Relaxed surfaces of AsFBa2 (R-3m)

Miller indices refer to the conventional cell with roughly a = 4.5 Å, c = 18.7 Å. A slab's termination, or an adsorbate's site, needn't be the most stable one. Unless it was free, the lattice is the bulk crystal's, which may come from another functional.

A (0001) slab (4 As, 8 Ba and 4 F atoms), relaxed in r2SCAN+rVV10 with the first 6 atoms held:
16
Lattice="4.5457 0 0 0 7.8733 0 0 0 28.4675" pbc="T T F"
Ba 0 0 12.804
Ba 2.273 3.937 12.804
F 0 2.624 14.234
F 2.273 6.561 14.234
Ba 2.273 1.312 15.663
Ba 0 5.249 15.663
F 0 0.074 8.206
Ba 2.273 6.755 9.164
Ba 0 2.442 9.309
As 0 5.221 10.964
As 2.273 1.328 11.107
As 0 7.857 17.36
As 2.273 3.965 17.503
Ba 2.273 6.744 19.158
Ba 0 2.43 19.303
F 2.273 1.238 20.261

A (10-14) slab (5 As, 10 Ba and 5 F atoms), relaxed in r2SCAN+rVV10 with the first 4 atoms held:
20
Lattice="4.5457 0 0 0 8.226 0 0 0 28.121" pbc="T T F"
Ba 0 7.889 13.962
F 2.273 1.601 14.06
As 2.273 5.714 14.06
Ba 0 3.539 14.159
As 2.273 0.61 7.812
Ba 0 2.788 7.848
Ba 0 6.729 7.9
F 2.273 4.881 8.13
F 0 6.897 10.529
Ba 2.273 5.155 10.841
Ba 2.273 0.764 10.994
As 0 2.911 11.038
As 0 0.291 17.083
Ba 2.273 2.439 17.127
Ba 2.273 6.273 17.28
F 0 4.532 17.592
F 2.273 6.547 19.991
Ba 0 4.699 20.221
Ba 0 0.414 20.273
As 2.273 2.592 20.309

A (10-17) slab (14 As, 28 Ba and 14 F atoms), relaxed in r2SCAN+rVV10 with the first 26 atoms held:
56
Lattice="9.0913 0 0 -2.2728 11.1575 0 0 0 31.4429" pbc="T T F"
F 2.273 0.717 12.369
F 6.818 0.717 12.369
Ba 2.273 9.983 12.801
Ba 6.818 9.983 12.801
As 0 7.917 13.487
As 4.546 7.917 13.487
Ba 2.273 5.85 14.172
Ba 6.818 5.85 14.172
F 0 3.958 14.604
F 4.546 3.958 14.604
Ba 2.273 2.067 15.036
Ba 6.818 2.067 15.036
As 0 0 15.721
As 4.546 0 15.721
Ba 0 9.091 16.407
Ba 4.546 9.091 16.407
F 2.273 7.199 16.839
F 6.818 7.199 16.839
Ba 0 5.307 17.271
Ba 4.546 5.307 17.271
As 2.273 3.241 17.956
As 6.818 3.241 17.956
Ba 0 1.174 18.642
Ba 4.546 1.174 18.642
F 0 10.44 19.074
F 4.546 10.44 19.074
F -0.009 5.207 8.159
Ba 7.027 3.538 8.267
Ba 2.081 3.568 8.259
As 4.53 1.532 8.878
As 0.035 1.366 9.018
Ba 0.102 10.681 9.748
Ba 4.506 10.683 9.741
F 2.371 8.958 10.219
F 6.509 8.845 10.263
Ba -0.004 6.714 10.381
Ba 4.572 6.899 10.594
As 2.281 4.717 11.207
As 6.808 4.699 11.21
Ba 4.54 2.649 11.868
Ba 0.009 2.632 11.968
Ba 2.264 8.525 19.475
Ba 6.824 8.509 19.575
As -0.009 6.441 20.235
As 4.557 6.459 20.233
Ba 6.792 4.259 20.849
Ba 2.277 4.443 21.062
F -0.098 2.2 21.224
F 4.856 2.313 21.18
Ba 2.171 0.477 21.695
Ba 6.858 0.475 21.702
As 2.238 9.792 22.425
As 6.834 9.625 22.565
Ba 0.192 7.59 23.184
Ba 4.337 7.619 23.176
F 2.282 5.951 23.284

A (01-12) slab (5 As, 10 Ba and 5 F atoms), relaxed in r2SCAN+rVV10 with the first 10 atoms held:
20
Lattice="4.5457 0 0 0 6.8559 0 0 0 34.102" pbc="T T F"
F 2.273 0.414 13.414
As 0 3.842 13.414
Ba 0 1.232 15.174
Ba 2.273 4.945 15.292
As 2.273 2.335 17.051
F 0 5.763 17.051
Ba 2.273 6.581 18.81
Ba 0 3.438 18.928
As 0 0.828 20.688
F 2.273 4.256 20.688
Ba 0 2.97 8.191
As 2.273 4.771 9.209
F 0 1.649 10.323
Ba 0 6.015 11.138
Ba 2.273 2.425 11.718
Ba 2.273 2.245 22.384
Ba 0 5.512 22.964
F 0 3.021 23.779
As 2.273 6.755 24.893
Ba 0 1.7 25.911

A (0001) slab (6 As, 12 Ba and 6 F atoms), relaxed in r2SCAN+rVV10 with the first 10 atoms held:
24
Lattice="4.5457 0 0 0 7.8733 0 0 0 34.8012" pbc="T T F"
F 0 2.624 14.234
F 2.273 6.561 14.234
Ba 2.273 1.312 15.663
Ba 0 5.249 15.663
As 0 0 17.401
As 2.273 3.937 17.401
Ba 0 2.624 19.138
Ba 2.273 6.561 19.138
F 2.273 1.312 20.567
F 0 5.249 20.567
F 0 0.103 8.16
Ba 2.273 6.794 9.11
Ba 0 2.43 9.314
As 0 5.255 10.879
As 2.273 1.32 11.131
Ba 2.273 4.025 12.72
Ba 0 7.812 12.824
Ba 0 0.061 21.978
Ba 2.273 3.849 22.081
As 2.273 6.553 23.67
As 0 2.618 23.922
Ba 0 5.443 25.487
Ba 2.273 1.079 25.691
F 0 7.771 26.642
